Relaxed structures from a DFT study of Te on Si's site at the antiphase boundary on (110) in SiC (F-43m)

They can include metastable forms and reference structures, such as a clean host or a free molecule. Learned potentials proposed many of the starting structures, and made any amorphous part.

A guest at one site (C176Si175Te), relaxed in r2SCAN:
352
Lattice="6.1609 -8.7129 0 6.1609 8.7129 0 0 0 34.0665" pbc="T T T"
Si 4.621 -6.329 0.67
Si 7.701 -6.329 0.67
C 6.161 -5.24 0.677
Si 1.541 -1.973 0.671
Si 4.621 -1.972 0.67
Si 7.701 -1.972 0.67
Si 10.782 -1.973 0.671
C 3.081 -0.883 0.678
C 6.161 -0.883 0.678
C 9.242 -0.883 0.677
Si 4.621 2.384 0.671
Si 7.702 2.384 0.671
C 3.081 3.473 0.678
C 6.161 3.473 0.678
C 9.242 3.473 0.678
C 6.161 7.829 0.678
Si 6.161 -8.505 2.219
Si 3.081 -4.148 2.219
Si 6.161 -4.148 2.218
Si 9.242 -4.148 2.219
C 4.621 -3.061 2.202
C 7.701 -3.061 2.202
Si 3.081 0.208 2.219
Si 6.161 0.209 2.22
Si 9.242 0.208 2.219
C 1.54 1.295 2.202
C 4.621 1.296 2.203
C 7.702 1.296 2.203
C 10.782 1.295 2.202
Si 6.161 4.565 2.22
C 4.621 5.652 2.203
C 7.702 5.652 2.203
Si 4.621 -6.328 3.733
Si 7.701 -6.328 3.733
Si 1.541 -1.972 3.735
Si 4.621 -1.971 3.733
Si 7.701 -1.971 3.733
Si 10.782 -1.972 3.734
Si 4.621 2.385 3.735
Si 7.702 2.385 3.735
C 6.161 -5.242 3.766
C 3.081 -0.885 3.77
C 6.161 -0.884 3.77
C 9.242 -0.885 3.769
C 3.081 3.471 3.77
C 6.161 3.471 3.771
C 9.242 3.471 3.77
C 6.161 7.827 3.77
C 4.621 -3.063 5.244
C 7.701 -3.063 5.244
C 1.541 1.292 5.244
C 4.621 1.293 5.247
C 7.702 1.293 5.246
C 10.782 1.292 5.244
C 4.621 5.649 5.246
C 7.702 5.649 5.247
Si 6.161 -8.502 5.319
Si 3.081 -4.145 5.32
Si 6.161 -4.144 5.314
Si 9.241 -4.145 5.32
Si 3.081 0.212 5.32
Si 6.161 0.212 5.32
Si 9.242 0.212 5.319
Si 6.161 4.568 5.321
Si 4.622 -6.338 6.765
Si 7.701 -6.338 6.765
Si 1.541 -1.982 6.769
Si 4.621 -1.981 6.767
Si 7.702 -1.98 6.766
Si 10.782 -1.982 6.769
Si 4.621 2.375 6.77
Si 7.702 2.375 6.769
C 6.161 -5.244 6.887
C 3.08 -0.888 6.898
C 6.161 -0.887 6.899
C 9.242 -0.888 6.896
C 3.08 3.468 6.899
C 6.161 3.468 6.901
C 9.242 3.468 6.898
C 6.161 7.824 6.898
C 6.162 -4.557 8.366
C 3.08 -0.199 8.382
C 6.161 -0.198 8.383
C 9.242 -0.2 8.38
C 3.08 4.156 8.384
C 6.161 4.156 8.386
C 9.242 4.156 8.383
C 6.162 8.51 8.384
Si 4.621 -3.463 8.509
Si 7.702 -3.462 8.508
Si 1.54 0.893 8.51
Si 4.62 0.894 8.515
Si 7.702 0.894 8.514
Si 10.782 0.891 8.51
Si 4.621 5.249 8.515
Si 7.702 5.249 8.515
Si 6.158 -5.656 9.933
C 4.62 -2.379 10.03
C 7.702 -2.379 10.03
Si 3.081 -1.3 9.96
Si 6.16 -1.298 9.961
Si 9.243 -1.299 9.957
C 1.539 1.975 10.033
C 4.62 1.977 10.04
C 7.702 1.976 10.039
C 10.783 1.974 10.031
Si 3.08 3.056 9.962
Si 6.161 3.056 9.966
Si 9.243 3.056 9.962
C 4.621 6.329 10.039
C 7.703 6.329 10.041
Si 6.162 7.409 9.962
C 6.154 -4.558 11.466
Si 4.616 -3.47 11.54
Si 7.698 -3.473 11.54
C 3.08 -0.201 11.511
C 6.16 -0.2 11.513
C 9.247 -0.197 11.505
Si 1.543 0.877 11.542
Si 10.786 0.881 11.54
C 9.243 4.149 11.515
C 3.078 4.153 11.516
C 6.161 4.15 11.52
C 6.163 8.506 11.514
Si 4.621 0.885 11.552
Si 7.702 0.883 11.552
Si 4.621 5.238 11.552
Si 7.703 5.235 11.555
Si 6.18 -5.666 12.979
Si 9.238 -1.293 13.045
C 4.611 -2.37 13.072
C 7.708 -2.36 13.056
Si 3.074 -1.29 13.063
Si 6.158 -1.287 13.063
C 1.545 1.966 13.077
C 4.62 1.971 13.091
C 7.701 1.967 13.089
C 10.789 1.966 13.089
Si 3.081 3.062 13.068
Si 6.163 3.058 13.074
Si 9.238 3.055 13.065
C 4.621 6.328 13.086
C 7.704 6.324 13.088
Si 6.167 7.408 13.063
C 6.223 -4.449 14.381
Si 4.601 -3.45 14.612
Si 7.759 -3.428 14.578
C 3.075 -0.207 14.618
C 6.153 -0.209 14.618
C 9.213 -0.235 14.599
Si 10.758 0.807 14.585
Si 1.534 0.872 14.605
Si 4.615 0.882 14.628
Si 7.69 0.877 14.621
C 6.163 4.148 14.622
C 9.245 4.137 14.61
C 3.09 4.154 14.615
Si 4.631 5.242 14.627
Si 7.703 5.235 14.622
C 6.162 8.493 14.614
Te 5.929 -5.489 16.169
C 4.63 -2.38 16.169
C 7.698 -2.398 16.169
Si 3.083 -1.292 16.169
Si 6.158 -1.289 16.169
Si 9.242 -1.299 16.169
C 10.616 1.761 16.169
C 1.566 1.952 16.169
C 4.61 1.971 16.169
C 7.676 1.962 16.169
Si 3.093 3.08 16.169
Si 6.149 3.059 16.169
Si 9.207 3.062 16.169
C 4.622 6.327 16.169
C 7.708 6.321 16.169
Si 6.162 7.411 16.169
Si 4.601 -3.45 17.726
C 3.075 -0.207 17.72
C 6.154 -0.209 17.72
C 9.213 -0.235 17.739
Si 1.534 0.872 17.733
Si 4.615 0.882 17.709
Si 7.69 0.877 17.717
C 6.163 4.148 17.716
C 9.245 4.137 17.728
C 3.09 4.154 17.722
Si 4.631 5.242 17.711
Si 7.703 5.235 17.716
C 6.162 8.493 17.723
Si 7.759 -3.428 17.759
Si 10.758 0.807 17.753
C 6.223 -4.449 17.956
C 4.62 1.971 19.247
C 7.701 1.967 19.249
C 10.789 1.966 19.248
C 7.704 6.324 19.25
C 4.611 -2.37 19.265
C 7.708 -2.36 19.282
Si 3.074 -1.29 19.275
Si 6.158 -1.287 19.274
Si 9.238 -1.293 19.293
C 1.545 1.966 19.261
Si 3.081 3.062 19.27
Si 6.163 3.058 19.264
Si 9.238 3.055 19.273
C 4.621 6.328 19.252
Si 6.167 7.408 19.274
Si 6.18 -5.666 19.359
Si 4.616 -3.47 20.798
Si 7.698 -3.473 20.798
C 3.08 -0.201 20.827
C 6.16 -0.2 20.825
C 9.247 -0.197 20.833
Si 1.543 0.877 20.795
Si 4.621 0.885 20.786
Si 7.702 0.883 20.786
Si 10.786 0.881 20.798
C 9.243 4.149 20.823
C 3.078 4.153 20.822
C 6.161 4.15 20.817
Si 4.621 5.237 20.786
Si 7.703 5.235 20.783
C 6.163 8.506 20.823
C 6.154 -4.558 20.872
C 4.62 -2.379 22.307
C 7.702 -2.379 22.307
C 1.538 1.975 22.305
C 4.62 1.977 22.298
C 7.702 1.976 22.299
C 10.783 1.974 22.307
C 4.621 6.329 22.298
C 7.703 6.329 22.297
Si 6.158 -5.656 22.405
Si 3.081 -1.3 22.377
Si 6.16 -1.298 22.377
Si 9.243 -1.299 22.38
Si 3.08 3.056 22.376
Si 6.161 3.056 22.372
Si 9.243 3.056 22.376
Si 6.162 7.409 22.375
Si 4.621 -3.463 23.828
Si 7.702 -3.462 23.83
Si 1.54 0.893 23.827
Si 4.62 0.894 23.822
Si 7.702 0.894 23.823
Si 10.782 0.891 23.828
Si 4.621 5.249 23.823
Si 7.702 5.249 23.822
C 6.161 -4.557 23.972
C 3.08 -0.2 23.955
C 6.161 -0.198 23.954
C 9.242 -0.2 23.957
C 3.08 4.156 23.954
C 6.161 4.156 23.952
C 9.242 4.156 23.954
C 6.162 8.51 23.954
C 3.08 -0.888 25.44
C 6.161 -0.887 25.439
C 9.242 -0.888 25.441
C 3.08 3.468 25.439
C 6.161 3.468 25.437
C 9.242 3.468 25.439
C 6.161 7.824 25.439
C 6.161 -5.244 25.451
Si 4.622 -6.338 25.573
Si 7.7 -6.338 25.573
Si 1.541 -1.982 25.568
Si 4.621 -1.981 25.571
Si 7.701 -1.98 25.572
Si 10.782 -1.982 25.569
Si 4.621 2.375 25.568
Si 7.702 2.375 25.568
Si 6.161 -8.502 27.018
Si 3.081 -4.145 27.018
Si 6.161 -4.144 27.024
Si 9.241 -4.145 27.018
Si 3.081 0.212 27.018
Si 6.161 0.212 27.017
Si 9.242 0.212 27.019
Si 6.161 4.568 27.016
C 4.621 -3.063 27.094
C 7.701 -3.063 27.094
C 1.541 1.292 27.094
C 4.621 1.293 27.091
C 7.702 1.293 27.091
C 10.782 1.292 27.094
C 4.621 5.649 27.091
C 7.702 5.649 27.091
Si 4.621 -6.328 28.605
Si 7.701 -6.328 28.605
C 6.161 -5.242 28.571
Si 1.541 -1.972 28.603
Si 4.621 -1.971 28.605
Si 7.701 -1.971 28.605
Si 10.782 -1.972 28.603
C 3.081 -0.885 28.568
C 6.161 -0.884 28.568
C 9.242 -0.885 28.569
Si 4.621 2.385 28.603
Si 7.702 2.385 28.603
C 3.081 3.471 28.568
C 6.161 3.471 28.567
C 9.242 3.471 28.568
C 6.161 7.827 28.568
Si 6.161 -8.505 30.118
Si 3.081 -4.148 30.118
Si 6.161 -4.148 30.12
Si 9.242 -4.148 30.118
C 4.621 -3.061 30.135
C 7.701 -3.061 30.136
Si 3.081 0.208 30.118
Si 6.161 0.209 30.118
Si 9.242 0.208 30.119
C 1.541 1.295 30.135
C 4.621 1.296 30.134
C 7.702 1.296 30.135
C 10.782 1.295 30.136
Si 6.161 4.565 30.118
C 4.621 5.652 30.135
C 7.702 5.652 30.134
Si 4.621 -6.329 31.667
Si 7.701 -6.329 31.667
C 6.161 -5.24 31.661
Si 1.541 -1.973 31.667
Si 4.621 -1.972 31.667
Si 7.701 -1.972 31.667
Si 10.782 -1.973 31.667
C 3.081 -0.883 31.66
C 6.161 -0.883 31.66
C 9.242 -0.883 31.66
Si 4.621 2.384 31.667
Si 7.702 2.384 31.667
C 3.081 3.473 31.66
C 6.161 3.473 31.66
C 9.242 3.473 31.66
C 6.161 7.829 31.66
Si 6.161 -8.506 33.202
Si 3.081 -4.149 33.202
Si 6.161 -4.149 33.202
Si 9.242 -4.149 33.202
C 4.621 -3.061 33.202
C 7.701 -3.061 33.202
Si 3.081 0.207 33.202
Si 6.161 0.207 33.202
Si 9.242 0.207 33.202
C 1.541 1.295 33.202
C 4.621 1.296 33.202
C 7.702 1.296 33.202
C 10.782 1.295 33.202
Si 6.161 4.564 33.202
C 4.621 5.652 33.202
C 7.702 5.652 33.202

A guest at one site (C176Si175Te), relaxed in r2SCAN:
352
Lattice="6.1609 -8.7129 0 6.1609 8.7129 0 0 0 34.0665" pbc="T T T"
Si 4.621 -6.328 0.671
Si 7.701 -6.328 0.671
C 6.161 -5.238 0.677
Si 1.541 -1.971 0.672
Si 4.621 -1.971 0.671
Si 7.701 -1.971 0.671
Si 10.782 -1.971 0.672
C 3.081 -0.882 0.678
C 6.161 -0.882 0.678
C 9.242 -0.882 0.678
Si 4.621 2.385 0.671
Si 7.701 2.385 0.671
C 3.081 3.475 0.678
C 6.161 3.475 0.679
C 9.242 3.475 0.678
C 6.161 7.831 0.679
Si 6.161 -8.502 2.221
Si 3.081 -4.145 2.221
Si 6.161 -4.145 2.22
Si 9.242 -4.145 2.221
C 4.621 -3.058 2.204
C 7.701 -3.058 2.204
Si 3.081 0.211 2.221
Si 6.161 0.211 2.221
Si 9.242 0.211 2.221
C 1.54 1.299 2.204
C 4.621 1.299 2.205
C 7.701 1.299 2.205
C 10.782 1.299 2.204
Si 6.161 4.568 2.222
C 4.621 5.655 2.205
C 7.701 5.655 2.205
Si 4.621 -6.324 3.736
Si 7.701 -6.324 3.736
Si 1.54 -1.967 3.737
Si 4.621 -1.967 3.735
Si 7.701 -1.967 3.735
Si 10.782 -1.967 3.737
Si 4.621 2.389 3.737
Si 7.701 2.389 3.737
C 6.161 -5.237 3.77
C 3.081 -0.88 3.772
C 6.161 -0.88 3.772
C 9.242 -0.88 3.772
C 3.081 3.476 3.773
C 6.161 3.476 3.773
C 9.242 3.476 3.773
C 6.161 7.832 3.773
C 4.621 -3.057 5.247
C 7.701 -3.057 5.247
C 1.54 1.299 5.248
C 4.621 1.299 5.25
C 7.701 1.299 5.25
C 10.782 1.299 5.248
Si 6.161 -8.496 5.324
Si 3.081 -4.139 5.324
Si 6.161 -4.139 5.319
Si 9.242 -4.139 5.324
Si 3.081 0.218 5.323
Si 6.161 0.218 5.323
Si 9.242 0.218 5.323
Si 6.161 4.574 5.324
C 4.621 5.655 5.25
C 7.701 5.655 5.25
Si 4.621 -6.331 6.771
Si 7.701 -6.331 6.771
Si 1.541 -1.975 6.774
Si 4.62 -1.974 6.77
Si 7.702 -1.974 6.77
Si 10.782 -1.975 6.774
Si 4.62 2.382 6.773
Si 7.702 2.382 6.773
C 6.161 -5.237 6.896
C 3.08 -0.88 6.902
C 6.161 -0.881 6.902
C 9.242 -0.88 6.902
C 3.081 3.476 6.903
C 6.161 3.475 6.904
C 9.242 3.476 6.903
C 6.161 7.831 6.905
C 6.161 -4.548 8.377
C 3.079 -0.191 8.387
C 6.161 -0.191 8.386
C 9.243 -0.191 8.387
C 3.081 4.164 8.389
C 6.161 4.164 8.39
C 9.241 4.164 8.389
C 6.161 8.52 8.391
Si 4.62 -3.454 8.512
Si 7.702 -3.454 8.512
Si 1.539 0.902 8.517
Si 4.621 0.901 8.518
Si 7.702 0.901 8.518
Si 10.783 0.902 8.517
Si 4.622 5.258 8.52
Si 7.701 5.258 8.52
Si 6.161 -5.645 9.95
C 4.62 -2.37 10.034
C 7.703 -2.37 10.034
Si 3.079 -1.291 9.966
Si 6.161 -1.291 9.964
Si 9.244 -1.291 9.966
C 1.537 1.987 10.039
C 4.621 1.984 10.043
C 7.701 1.984 10.043
C 10.785 1.987 10.039
Si 3.081 3.064 9.969
Si 6.161 3.064 9.969
Si 9.242 3.064 9.969
C 4.622 6.34 10.045
C 7.7 6.34 10.045
Si 6.161 7.423 9.972
C 6.161 -4.549 11.492
Si 4.616 -3.464 11.541
Si 7.706 -3.464 11.541
C 3.076 -0.188 11.514
C 6.161 -0.193 11.517
C 9.247 -0.188 11.514
C 3.083 4.161 11.521
C 6.161 4.159 11.524
C 9.24 4.161 11.521
C 6.161 8.522 11.53
Si 1.543 0.899 11.552
Si 4.619 0.893 11.555
Si 7.703 0.893 11.555
Si 10.78 0.899 11.552
Si 4.621 5.248 11.557
Si 7.701 5.248 11.557
Si 6.161 -5.651 13.033
C 4.604 -2.358 13.058
C 7.719 -2.358 13.058
Si 3.073 -1.285 13.054
Si 6.161 -1.29 13.063
Si 9.249 -1.285 13.054
C 1.551 1.987 13.095
C 4.623 1.976 13.094
C 7.7 1.976 13.094
C 10.772 1.987 13.095
Si 3.088 3.067 13.071
Si 6.161 3.064 13.078
Si 9.234 3.067 13.071
C 4.622 6.335 13.092
C 7.701 6.335 13.092
Si 6.161 7.418 13.081
C 6.161 -4.357 14.452
Si 4.579 -3.397 14.599
Si 7.743 -3.397 14.599
C 3.092 -0.22 14.613
C 6.161 -0.213 14.616
C 9.23 -0.22 14.613
Si 1.553 0.864 14.607
Si 4.629 0.881 14.622
Si 7.694 0.881 14.622
Si 10.769 0.864 14.607
C 3.079 4.156 14.629
C 6.161 4.156 14.623
C 9.243 4.156 14.629
Si 4.629 5.252 14.628
Si 7.694 5.252 14.628
C 6.161 8.504 14.638
Te 6.161 -5.811 15.943
C 4.619 -2.383 16.169
C 7.704 -2.383 16.169
Si 3.079 -1.3 16.172
Si 6.161 -1.298 16.161
Si 9.243 -1.3 16.172
C 1.765 1.852 16.234
C 10.557 1.852 16.234
C 4.652 1.96 16.165
C 7.671 1.96 16.165
Si 3.162 3.072 16.188
Si 6.161 3.059 16.162
Si 9.16 3.072 16.188
C 4.622 6.329 16.174
C 7.701 6.329 16.174
Si 6.161 7.411 16.172
Si 4.601 -3.467 17.706
Si 7.722 -3.467 17.706
C 3.102 -0.244 17.735
C 6.161 -0.22 17.716
C 9.22 -0.244 17.735
Si 4.626 0.873 17.71
Si 7.696 0.873 17.71
C 3.091 4.15 17.722
C 6.161 4.147 17.715
C 9.232 4.15 17.722
Si 4.626 5.245 17.714
Si 7.696 5.245 17.714
C 6.161 8.507 17.724
C 6.161 -4.547 17.751
Si 1.583 0.833 17.774
Si 10.739 0.833 17.774
C 4.623 1.961 19.243
C 7.7 1.961 19.243
Si 6.161 -5.68 19.283
C 4.627 -2.405 19.252
C 7.695 -2.405 19.252
Si 3.09 -1.323 19.274
Si 6.161 -1.311 19.263
Si 9.233 -1.323 19.274
C 1.545 1.961 19.26
C 10.777 1.961 19.26
Si 3.086 3.049 19.263
Si 9.236 3.049 19.263
Si 6.161 3.052 19.261
C 4.623 6.32 19.253
C 7.699 6.32 19.253
Si 6.161 7.406 19.275
C 6.161 -4.578 20.822
Si 4.623 -3.49 20.784
Si 7.699 -3.49 20.784
C 3.083 -0.217 20.819
C 6.161 -0.216 20.813
C 9.239 -0.217 20.819
Si 1.542 0.871 20.794
Si 4.623 0.873 20.779
Si 7.7 0.873 20.779
Si 10.781 0.871 20.794
C 3.082 4.141 20.817
C 6.161 4.141 20.815
C 9.24 4.141 20.817
Si 4.623 5.229 20.784
Si 7.7 5.229 20.784
C 6.161 8.5 20.823
C 4.622 -2.394 22.293
C 7.701 -2.394 22.293
C 1.542 1.964 22.301
C 4.621 1.964 22.292
C 7.701 1.964 22.292
C 10.78 1.964 22.301
C 4.621 6.321 22.295
C 7.702 6.321 22.295
Si 6.161 -5.671 22.374
Si 3.082 -1.312 22.371
Si 6.161 -1.312 22.366
Si 9.24 -1.312 22.371
Si 3.082 3.046 22.37
Si 6.161 3.046 22.367
Si 9.24 3.046 22.37
Si 6.161 7.401 22.372
Si 4.621 -3.473 23.819
Si 7.701 -3.473 23.819
Si 1.542 0.883 23.823
Si 4.621 0.884 23.817
Si 7.701 0.884 23.817
Si 10.781 0.883 23.823
Si 4.621 5.241 23.82
Si 7.701 5.241 23.82
C 3.082 -0.21 23.949
C 6.161 -0.21 23.946
C 9.241 -0.21 23.949
C 3.081 4.147 23.948
C 6.161 4.147 23.947
C 9.241 4.147 23.948
C 6.161 -4.566 23.95
C 6.161 8.503 23.95
C 6.161 -5.252 25.436
C 3.081 -0.896 25.435
C 6.161 -0.895 25.433
C 9.241 -0.896 25.435
C 3.081 3.461 25.434
C 6.161 3.461 25.433
C 9.242 3.461 25.434
C 6.161 7.817 25.436
Si 4.621 -6.345 25.566
Si 7.701 -6.345 25.566
Si 1.54 -1.989 25.565
Si 4.621 -1.989 25.564
Si 7.701 -1.989 25.564
Si 10.782 -1.989 25.565
Si 4.621 2.367 25.563
Si 7.701 2.367 25.563
Si 6.161 -8.507 27.015
Si 3.081 -4.151 27.014
Si 6.161 -4.151 27.014
Si 9.242 -4.151 27.014
Si 3.081 0.206 27.014
Si 6.161 0.206 27.013
Si 9.241 0.206 27.014
Si 6.161 4.562 27.013
C 4.621 -3.069 27.088
C 7.701 -3.069 27.088
C 1.541 1.287 27.089
C 4.621 1.287 27.087
C 7.701 1.287 27.087
C 10.782 1.287 27.089
C 4.621 5.644 27.089
C 7.701 5.644 27.089
Si 4.621 -6.332 28.601
Si 7.701 -6.332 28.601
C 6.161 -5.246 28.565
Si 1.541 -1.976 28.601
Si 4.621 -1.976 28.6
Si 7.701 -1.976 28.6
Si 10.782 -1.976 28.601
C 3.081 -0.889 28.565
C 6.161 -0.889 28.564
C 9.242 -0.889 28.565
Si 4.621 2.38 28.6
Si 7.701 2.38 28.6
C 3.081 3.467 28.565
C 6.161 3.467 28.564
C 9.242 3.467 28.565
C 6.161 7.823 28.565
Si 6.161 -8.508 30.117
Si 3.081 -4.151 30.116
Si 6.161 -4.151 30.116
Si 9.242 -4.151 30.116
C 4.621 -3.064 30.132
C 7.701 -3.064 30.132
Si 3.081 0.205 30.116
Si 6.161 0.205 30.116
Si 9.242 0.205 30.116
C 1.54 1.293 30.133
C 4.621 1.293 30.132
C 7.701 1.293 30.132
C 10.782 1.293 30.133
Si 6.161 4.562 30.116
C 4.621 5.649 30.133
C 7.701 5.649 30.133
Si 4.621 -6.33 31.666
Si 7.701 -6.33 31.666
C 6.161 -5.241 31.659
Si 1.541 -1.974 31.666
Si 4.621 -1.974 31.665
Si 7.701 -1.974 31.665
Si 10.782 -1.974 31.666
C 3.081 -0.885 31.659
C 6.161 -0.885 31.658
C 9.242 -0.885 31.659
Si 4.621 2.382 31.666
Si 7.701 2.382 31.666
C 3.081 3.472 31.659
C 6.161 3.472 31.659
C 9.242 3.472 31.659
C 6.161 7.828 31.659
Si 6.161 -8.506 33.202
Si 3.081 -4.149 33.202
Si 6.161 -4.149 33.201
Si 9.242 -4.149 33.202
C 4.621 -3.061 33.201
C 7.701 -3.061 33.201
Si 3.081 0.207 33.202
Si 6.161 0.207 33.202
Si 9.242 0.207 33.202
C 1.54 1.295 33.202
C 4.621 1.296 33.202
C 7.701 1.296 33.202
C 10.782 1.295 33.202
Si 6.161 4.563 33.202
C 4.621 5.652 33.202
C 7.701 5.652 33.202
